Relaxed structures: LaAg2O4

One point defect at a time was put into LaAg2O4: La vacancy; O interstitial; He interstitial. The perfect cell has 28 atoms. Its lattice was held, and the atoms relaxed.

LaAg2O4 (started in I41/a), relaxed in r2SCAN+D3(BJ):
{"group": "C2/c", "cell": {"a": 8.567, "b": 10.39, "c": 6.058, "beta": 135.0}, "sites": [["Ag", "4a", 0, 0, 0], ["Ag", "4d", 0.25, 0.25, 0.5], ["La", "4e", 0, 0.3749, 0.75], ["O", "8f", 0.1458, 0.1775, 0.0966], ["O", "8f", 0.2016, 0.4283, 0.3039]]}

A neutral La vacancy in LaAg2O4 (I41/a), 28-atom cell, relaxed in r2SCAN:
{"group": "C2", "cell": {"a": 8.611, "b": 10.407, "c": 8.611, "beta": 90.0}, "sites": [["Ag", "4c", 0.1146, 0.6229, 0.1338], ["Ag", "4c", 0.125, 0.3772, 0.3844], ["Ag", "4c", 0.1265, 0.1283, 0.6254], ["Ag", "4c", 0.1356, 0.8704, 0.8729], ["La", "2b", 0, 0.75, 0.5], ["La", "4c", 0.2406, 0.001, 0.2355], ["O", "4c", 0.0225, 0.4547, 0.1992], ["O", "4c", 0.0404, 0.9486, 0.6755], ["O", "4c", 0.0805, 0.6982, 0.7743], ["O", "4c", 0.081, 0.197, 0.3091], ["O", "4c", 0.1765, 0.5543, 0.4717], ["O", "4c", 0.1918, 0.8006, 0.0813], ["O", "4c", 0.1971, 0.0417, 0.9602], ["O", "4c", 0.2259, 0.305, 0.5791]]}

A neutral La vacancy in LaAg2O4 (I41/a), 28-atom cell, relaxed in PBEsol:
{"group": "C2", "cell": {"a": 8.551, "b": 10.334, "c": 8.551, "beta": 90.0}, "sites": [["Ag", "4c", 0.1148, 0.1268, 0.366], ["Ag", "4c", 0.1251, 0.373, 0.1154], ["Ag", "4c", 0.1263, 0.622, 0.8751], ["Ag", "4c", 0.1354, 0.8794, 0.6271], ["La", "2a", 0, 0.0003, 0], ["La", "4c", 0.2403, 0.749, 0.2644], ["O", "4c", 0.0216, 0.2954, 0.3007], ["O", "4c", 0.0395, 0.8019, 0.8249], ["O", "4c", 0.081, 0.0519, 0.7263], ["O", "4c", 0.0814, 0.5535, 0.1926], ["O", "4c", 0.1765, 0.1956, 0.027], ["O", "4c", 0.1934, 0.9489, 0.4181], ["O", "4c", 0.1964, 0.7074, 0.5394], ["O", "4c", 0.2265, 0.4451, 0.9204]]}

A neutral La vacancy in LaAg2O4 (I41/a), 28-atom cell, relaxed in r2SCAN+D3(BJ):
{"group": "C2", "cell": {"a": 8.567, "b": 10.39, "c": 8.567, "beta": 90.0}, "sites": [["Ag", "4c", 0.1159, 0.623, 0.1332], ["Ag", "4c", 0.125, 0.3771, 0.3835], ["Ag", "4c", 0.1262, 0.1283, 0.6259], ["Ag", "4c", 0.1353, 0.8705, 0.873], ["La", "2b", 0, 0.75, 0.5], ["La", "4c", 0.2411, 0.001, 0.2354], ["O", "4c", 0.0237, 0.454, 0.1963], ["O", "4c", 0.0399, 0.9483, 0.6748], ["O", "4c", 0.0806, 0.6978, 0.7749], ["O", "4c", 0.0817, 0.197, 0.3073], ["O", "4c", 0.1759, 0.5543, 0.4713], ["O", "4c", 0.1938, 0.8008, 0.0816], ["O", "4c", 0.1939, 0.0427, 0.9598], ["O", "4c", 0.2251, 0.3051, 0.5796]]}

A neutral O interstitial in LaAg2O4 (I41/a), 28-atom cell, relaxed in r2SCAN:
{"group": "C2", "cell": {"a": 8.611, "b": 10.407, "c": 8.611, "beta": 90.0}, "sites": [["Ag", "4c", 0.0929, 0.3751, 0.6404], ["Ag", "4c", 0.1284, 0.882, 0.1298], ["Ag", "4c", 0.1294, 0.6373, 0.8812], ["Ag", "4c", 0.1454, 0.1078, 0.3893], ["La", "2a", 0, 0.2541, 0], ["La", "2b", 0, 0.7495, 0.5], ["La", "4c", 0.2483, 0.0014, 0.7553], ["O", "2b", 0, 0.2386, 0.5], ["O", "4c", 0.0337, 0.0545, 0.1877], ["O", "4c", 0.0352, 0.5628, 0.695], ["O", "4c", 0.0699, 0.8086, 0.7839], ["O", "4c", 0.0947, 0.3187, 0.2411], ["O", "4c", 0.1784, 0.4598, 0.9645], ["O", "4c", 0.2066, 0.9244, 0.4647], ["O", "4c", 0.2255, 0.7077, 0.0784], ["O", "4c", 0.237, 0.6639, 0.4265]]}

A neutral O interstitial in LaAg2O4 (I41/a), 28-atom cell, relaxed in PBEsol:
{"group": "C2", "cell": {"a": 8.551, "b": 10.334, "c": 8.551, "beta": 90.0}, "sites": [["Ag", "4c", 0.092, 0.8747, 0.8593], ["Ag", "4c", 0.1289, 0.3681, 0.3709], ["Ag", "4c", 0.129, 0.6128, 0.6181], ["Ag", "4c", 0.1465, 0.1417, 0.114], ["La", "2a", 0, 0.4996, 0], ["La", "2b", 0, 0.9955, 0.5], ["La", "4c", 0.2475, 0.2482, 0.7456], ["O", "2a", 0, 0.0123, 0], ["O", "4c", 0.0324, 0.6868, 0.8045], ["O", "4c", 0.0331, 0.195, 0.3141], ["O", "4c", 0.0701, 0.441, 0.7167], ["O", "4c", 0.097, 0.9326, 0.2581], ["O", "4c", 0.1773, 0.7908, 0.5335], ["O", "4c", 0.2065, 0.3255, 0.036], ["O", "4c", 0.2267, 0.543, 0.4208], ["O", "4c", 0.2361, 0.5861, 0.0716]]}

A neutral O interstitial in LaAg2O4 (I41/a), 28-atom cell, relaxed in r2SCAN+D3(BJ):
{"group": "C2", "cell": {"a": 8.567, "b": 10.39, "c": 8.567, "beta": 90.0}, "sites": [["Ag", "4c", 0.093, 0.3748, 0.6407], ["Ag", "4c", 0.1288, 0.8819, 0.1294], ["Ag", "4c", 0.1289, 0.637, 0.8815], ["Ag", "4c", 0.1464, 0.1085, 0.3877], ["La", "2a", 0, 0.2538, 0], ["La", "2b", 0, 0.7502, 0.5], ["La", "4c", 0.2478, 0.0015, 0.7549], ["O", "2b", 0, 0.2384, 0.5], ["O", "4c", 0.0342, 0.0548, 0.1858], ["O", "4c", 0.0348, 0.5628, 0.6942], ["O", "4c", 0.0703, 0.8087, 0.7842], ["O", "4c", 0.0964, 0.3176, 0.2421], ["O", "4c", 0.1767, 0.4592, 0.9647], ["O", "4c", 0.2059, 0.925, 0.4648], ["O", "4c", 0.2254, 0.7071, 0.0795], ["O", "4c", 0.2376, 0.6649, 0.4262]]}

A neutral He interstitial in LaAg2O4 (I41/a), 28-atom cell, relaxed in r2SCAN:
{"group": "C2", "cell": {"a": 8.611, "b": 10.407, "c": 8.611, "beta": 90.0}, "sites": [["Ag", "4c", 0.1243, 0.8763, 0.1221], ["Ag", "4c", 0.1244, 0.6272, 0.8787], ["Ag", "4c", 0.1341, 0.3752, 0.6435], ["Ag", "4c", 0.1379, 0.1212, 0.3651], ["He", "2b", 0, 0.2526, 0.5], ["La", "2a", 0, 0.2501, 0], ["La", "2b", 0, 0.7495, 0.5], ["La", "4c", 0.2485, 0.4995, 0.2549], ["O", "4c", 0.0259, 0.0513, 0.1707], ["O", "4c", 0.0273, 0.5549, 0.6817], ["O", "4c", 0.0738, 0.8031, 0.7814], ["O", "4c", 0.0789, 0.3015, 0.267], ["O", "4c", 0.1713, 0.9457, 0.4713], ["O", "4c", 0.1763, 0.4503, 0.9735], ["O", "4c", 0.2221, 0.6993, 0.0768], ["O", "4c", 0.2313, 0.1933, 0.5713]]}

A neutral He interstitial in LaAg2O4 (I41/a), 28-atom cell, relaxed in PBEsol:
{"group": "C2", "cell": {"a": 8.551, "b": 10.334, "c": 8.551, "beta": 90.0}, "sites": [["Ag", "4c", 0.1239, 0.374, 0.378], ["Ag", "4c", 0.1245, 0.6232, 0.6214], ["Ag", "4c", 0.1346, 0.8745, 0.8565], ["Ag", "4c", 0.1389, 0.1284, 0.1357], ["He", "2a", 0, 0.9984, 0], ["La", "2a", 0, 0.5002, 0], ["La", "2b", 0, 0, 0.5], ["La", "4c", 0.2485, 0.7503, 0.2456], ["O", "4c", 0.0252, 0.1985, 0.33], ["O", "4c", 0.0272, 0.6956, 0.8196], ["O", "4c", 0.0747, 0.4466, 0.7202], ["O", "4c", 0.0773, 0.9474, 0.2332], ["O", "4c", 0.1719, 0.3044, 0.0279], ["O", "4c", 0.1762, 0.8006, 0.5253], ["O", "4c", 0.2227, 0.5513, 0.4225], ["O", "4c", 0.2318, 0.056, 0.9275]]}

A neutral He interstitial in LaAg2O4 (I41/a), 28-atom cell, relaxed in r2SCAN+D3(BJ):
{"group": "C2", "cell": {"a": 8.567, "b": 10.39, "c": 8.567, "beta": 90.0}, "sites": [["Ag", "4c", 0.1243, 0.8762, 0.122], ["Ag", "4c", 0.1243, 0.6272, 0.8788], ["Ag", "4c", 0.134, 0.3753, 0.6435], ["Ag", "4c", 0.1379, 0.1214, 0.3651], ["He", "2b", 0, 0.2526, 0.5], ["La", "2a", 0, 0.2501, 0], ["La", "2b", 0, 0.7495, 0.5], ["La", "4c", 0.2487, 0.4995, 0.2549], ["O", "4c", 0.0262, 0.0515, 0.1699], ["O", "4c", 0.0276, 0.555, 0.6807], ["O", "4c", 0.0748, 0.8033, 0.7815], ["O", "4c", 0.0798, 0.3017, 0.2674], ["O", "4c", 0.1704, 0.9457, 0.471], ["O", "4c", 0.1753, 0.45, 0.9734], ["O", "4c", 0.2221, 0.699, 0.0779], ["O", "4c", 0.2309, 0.1933, 0.5722]]}
